Relaxed surfaces of PbHfO3 (R3c)

Miller indices refer to the conventional cell with roughly a = 5.8 Å, c = 14.4 Å. A slab's termination, or an adsorbate's site, needn't be the most stable one. Unless it was free, the lattice is the bulk crystal's, which may come from another functional.

A (01-12) slab (6 Hf, 18 O and 6 Pb atoms), relaxed in r2SCAN with the first 10 atoms held:
30
Lattice="5.8416 0 0 0 5.8825 0 0 0 25.4194" pbc="T T F"
O 2.716 2.905 11.645
O 0.205 5.847 11.645
Pb 2.921 0.44 11.888
Pb 0 3.381 11.888
O 4.42 1.62 13.481
O 4.343 4.562 13.481
Hf 0 0.195 13.774
O 1.627 1.417 13.772
Hf 2.921 3.136 13.774
O 1.294 4.358 13.772
Pb 3.109 0.497 7.659
O 3.444 2.805 7.65
Pb 5.654 3.439 7.659
O 5.318 5.746 7.65
O 1.224 1.804 9.394
O 1.696 4.745 9.394
Hf 0.026 0.189 9.574
Hf 2.895 3.13 9.574
O 4.024 1.171 9.816
O 4.739 4.113 9.816
O 5.661 0.022 15.847
O 3.101 2.963 15.847
Pb 2.8 0.374 15.942
Pb 0.121 3.315 15.942
O 1.48 1.56 17.696
O 1.44 4.501 17.696
Hf 5.773 0.162 17.779
Hf 2.989 3.104 17.779
O 4.34 1.557 18.011
O 4.422 4.499 18.011

A (01-12) slab (6 Hf, 18 O and 6 Pb atoms), relaxed in r2SCAN with the first 10 atoms held:
30
Lattice="5.8416 0 0 0 5.8825 0 0 0 25.8411" pbc="T T F"
O 1.422 1.661 11.645
O 1.499 4.602 11.645
Hf 0 0.236 11.938
O 4.215 1.458 11.936
Hf 2.921 3.177 11.938
O 4.548 4.399 11.936
O 0.205 0.046 13.953
O 2.716 2.987 13.953
Pb 2.921 0.521 14.196
Pb 0 3.463 14.196
O 4.332 1.623 7.687
O 4.43 4.564 7.687
Hf 5.775 0.229 7.93
Hf 2.987 3.17 7.93
O 1.458 1.661 7.992
O 1.463 4.603 7.992
Pb 2.82 0.382 9.694
Pb 0.101 3.323 9.694
O 5.636 0.114 9.854
O 3.127 3.055 9.854
O 4.406 1.703 15.832
O 4.357 4.645 15.832
Hf 0.01 0.325 16.023
Hf 2.911 3.266 16.023
O 1.668 1.497 16.316
O 1.253 4.438 16.316
O 5.301 0.092 18.033
O 3.461 3.034 18.033
Pb 3.111 0.835 18.201
Pb 5.652 3.776 18.201

A (11-26) slab (24 Hf, 72 O and 24 Pb atoms), relaxed in r2SCAN with the first 44 atoms held:
120
Lattice="10.1179 0 0 -3.3726 15.1465 0 0 0 26.153" pbc="T T F"
Pb 1.686 1.065 11.218
Pb 3.373 4.852 11.218
Pb 5.059 8.639 11.218
Pb 6.745 12.425 11.218
O 0.984 6.187 11.633
O 4.356 13.76 11.633
O 5.688 6.285 11.715
O -1.057 13.859 11.715
O 9.06 2.558 11.764
O 4.356 2.657 11.845
O 2.315 10.131 11.764
O 7.729 10.23 11.845
Hf 8.432 0.504 11.897
Hf 0 4.291 11.897
Hf 1.686 8.078 11.897
Hf 3.373 11.864 11.897
O 1.76 3.497 12.538
O 5.133 11.07 12.538
O 0.074 0.026 12.799
O 3.446 7.599 12.799
Pb 6.745 3.318 13.076
Pb 8.432 7.105 13.076
Pb 0 10.891 13.076
Pb 1.686 14.678 13.076
O 2.67 0.866 13.492
O 6.043 8.44 13.492
O 7.374 0.965 13.574
O 4.002 4.811 13.622
O 0.629 8.538 13.574
O -2.744 12.384 13.622
O -0.703 4.91 13.704
O 2.67 12.483 13.704
Hf 3.373 2.757 13.756
Hf 5.059 6.544 13.756
Hf 6.745 10.331 13.756
Hf -1.686 14.117 13.756
O 6.819 5.75 14.397
O 0.074 13.323 14.397
O 5.133 2.279 14.658
O -1.612 9.852 14.658
Pb 0 1.785 14.935
Pb 1.686 5.571 14.935
Pb 3.373 9.358 14.935
Pb 5.059 13.144 14.935
Pb 3.835 0.301 7.501
Pb 7.208 7.874 7.501
O 0.8 1.718 7.792
O 4.173 9.291 7.792
O 2.315 5.578 7.864
O 5.688 13.151 7.864
O 5.712 1.209 8.231
O -1.034 8.782 8.231
Hf 1.73 3.564 8.312
O 7.898 5.938 8.287
Hf 3.462 7.328 8.296
Hf 5.102 11.137 8.312
O 1.152 13.511 8.287
Hf -3.283 14.901 8.296
O 5.086 6.568 8.873
O -1.66 14.141 8.873
O 3.354 2.978 9.093
O 6.727 10.551 9.093
Pb -0.143 6.64 9.237
Pb 3.23 14.213 9.237
Pb 8.235 2.767 9.438
Pb 1.49 10.34 9.438
O 0.65 3.948 9.836
O 4.022 11.521 9.836
O 9.382 0.297 9.939
O 6.178 3.854 9.883
O 2.636 7.87 9.939
O -0.567 11.428 9.883
Hf 5.051 2.064 9.972
Hf 6.749 5.818 10.001
Hf -1.695 9.637 9.972
Hf 0.004 13.391 10.001
O 3.877 0.352 10.08
O 7.25 7.925 10.08
O 6.819 1.249 10.746
O 0.074 8.823 10.746
O 8.5 5.311 10.966
O 1.755 12.884 10.966
O 7.91 3.034 15.299
O 1.165 10.607 15.299
O 2.303 3.204 15.459
O -1.035 7.037 15.538
O 5.676 10.777 15.459
O 2.337 14.61 15.538
Hf 6.768 1.169 15.599
Hf 8.417 5.072 15.616
O 4.344 7.024 15.609
Hf 0.023 8.742 15.599
Hf 1.672 12.646 15.616
O -2.401 14.597 15.609
O 8.505 0.33 16.247
O 1.76 7.904 16.247
O -0.013 4.428 16.612
O 3.36 12.001 16.612
Pb 5.17 3.892 16.83
Pb -1.575 11.465 16.83
Hf 1.722 3.423 17.311
O 7.293 4.886 17.301
Hf 3.472 7.204 17.327
Hf 5.095 10.996 17.311
O 0.547 12.46 17.301
Hf -3.274 14.778 17.327
O 0.37 1.804 17.361
O 6.358 2.053 17.397
O 2.574 5.343 17.41
O 3.743 9.378 17.361
O -0.388 9.627 17.397
O 5.947 12.916 17.41
Pb 8.28 3.029 18.129
Pb 1.534 10.602 18.129
O 3.164 2.403 18.185
O 6.537 9.976 18.185
Pb 3.59 0.257 18.456
Pb 6.963 7.83 18.456
O 4.965 7.072 18.57
O -1.78 14.646 18.57
